Relaxed structures: Fm-3m Rb2PtCl6(100) on Pa-3 MgTe2(100)

1 cell of Rb2PtCl6(100) on 1 of MgTe2(100), with [011] along [010]; the film is strained by +1.3% and +1.3% in the plane and −1.0% along its normal. The learned potential PET-MAD placed the film on the substrate, for up to three pairs of terminations. DFT then relaxed up to 6 Å on each side of the interface, with the rest of the substrate held and the rest of the film rigid, and the same atoms of each slab alone.

The interface (24 Cl, 14 Mg, 4 Pt, 8 Rb and 28 Te atoms), relaxed in r2SCAN+rVV10:
78
Lattice="7.0431 0 0 0 7.0431 0 0 0 57.6" pbc="T T F"
Te 6.22 2.591 6.812
Te 4.353 6.107 6.815
Mg 3.66 3.488 7.888
Mg 6.907 7.017 7.892
Te 2.725 0.717 8.342
Te 0.804 4.244 8.341
Te 6.217 0.832 10.48
Te 4.345 4.352 10.476
Mg 3.476 0.029 11.162
Mg 0.043 3.551 11.161
Te 2.724 2.724 12.001
Te 0.797 6.246 12.001
Te 6.246 2.724 13.928
Te 4.319 6.246 13.928
Mg 0 0 14.725
Mg 3.522 3.522 14.725
Te 2.724 0.797 15.523
Te 0.797 4.319 15.523
Te 6.246 0.797 17.449
Te 4.319 4.319 17.449
Mg 3.522 0 18.247
Mg 0 3.522 18.247
Te 2.724 2.724 19.044
Te 0.797 6.246 19.044
Te 6.246 2.724 20.971
Te 4.319 6.246 20.971
Mg 0 0 21.768
Mg 3.522 3.522 21.768
Te 2.724 0.797 22.566
Te 0.797 4.319 22.566
Te 6.246 0.797 24.492
Te 4.319 4.319 24.492
Mg 7.012 3.538 25.306
Mg 3.54 6.994 25.337
Te 2.686 2.665 25.968
Te 0.774 6.271 26.144
Te 6.304 2.791 28.118
Te 4.337 6.346 28.172
Mg 3.434 3.524 28.496
Mg 0.093 0.08 28.916
Te 0.964 4.445 29.563
Te 2.743 0.967 29.735
Cl 5.879 0.033 31.389
Rb 5.608 3.425 31.83
Cl 0.561 1.642 33.741
Cl 0.554 5.375 33.684
Cl 4.272 5.413 33.842
Pt 5.96 7.032 33.766
Cl 4.266 1.598 33.927
Cl 6.026 6.988 36.083
Rb 5.97 3.501 36.223
Rb 2.409 7.006 36.18
Cl 2.42 3.502 36.296
Cl 0.786 1.839 38.627
Cl 4.09 1.855 38.627
Pt 2.429 3.499 38.627
Cl 0.766 5.141 38.629
Cl 4.07 5.164 38.624
Cl 2.43 3.5 40.96
Rb 5.949 3.499 41.06
Rb 2.428 7.021 41.063
Cl 5.949 7.021 41.163
Cl 0.549 1.642 43.493
Cl 4.288 1.62 43.498
Cl 0.569 5.376 43.496
Cl 4.307 5.36 43.496
Pt 5.951 7.021 43.496
Cl 5.95 7.021 45.831
Rb 2.423 7.022 45.911
Rb 5.944 3.502 45.985
Cl 2.423 3.505 46.098
Cl 0.765 1.854 48.405
Cl 4.084 1.855 48.402
Pt 2.426 3.503 48.429
Cl 0.765 5.149 48.41
Cl 4.082 5.153 48.404
Rb 2.428 7.025 50.445
Cl 2.429 3.5 50.783

The strained slab of Fm-3m Rb2PtCl6(100) alone (24 Cl, 4 Pt and 8 Rb atoms), relaxed in r2SCAN+rVV10:
36
Lattice="7.0431 0 0 0 7.0431 0 0 0 33.6" pbc="T T F"
Cl 5.941 7.023 7.109
Rb 5.94 3.502 7.426
Cl 0.557 1.631 9.478
Cl 4.288 1.626 9.483
Cl 0.561 5.378 9.478
Cl 4.292 5.375 9.485
Pt 5.947 7.024 9.453
Cl 5.95 7.025 11.783
Rb 2.425 7.026 11.886
Cl 2.425 3.505 12.034
Rb 5.948 3.503 11.95
Cl 0.783 1.846 14.366
Cl 4.088 1.862 14.366
Pt 2.426 3.507 14.366
Cl 0.763 5.149 14.368
Cl 4.068 5.171 14.363
Cl 2.427 3.507 16.699
Rb 5.946 3.507 16.798
Rb 2.425 7.028 16.802
Cl 5.947 7.028 16.902
Cl 0.546 1.65 19.232
Cl 4.285 1.627 19.236
Cl 0.566 5.383 19.235
Cl 4.304 5.367 19.235
Pt 5.948 7.028 19.235
Rb 2.42 7.029 21.65
Cl 5.947 7.028 21.57
Rb 5.942 3.51 21.724
Cl 2.42 3.513 21.837
Cl 0.762 1.861 24.143
Cl 4.081 1.862 24.141
Cl 0.762 5.157 24.149
Cl 4.08 5.16 24.143
Pt 2.423 3.51 24.167
Rb 2.425 7.033 26.183
Cl 2.426 3.507 26.522
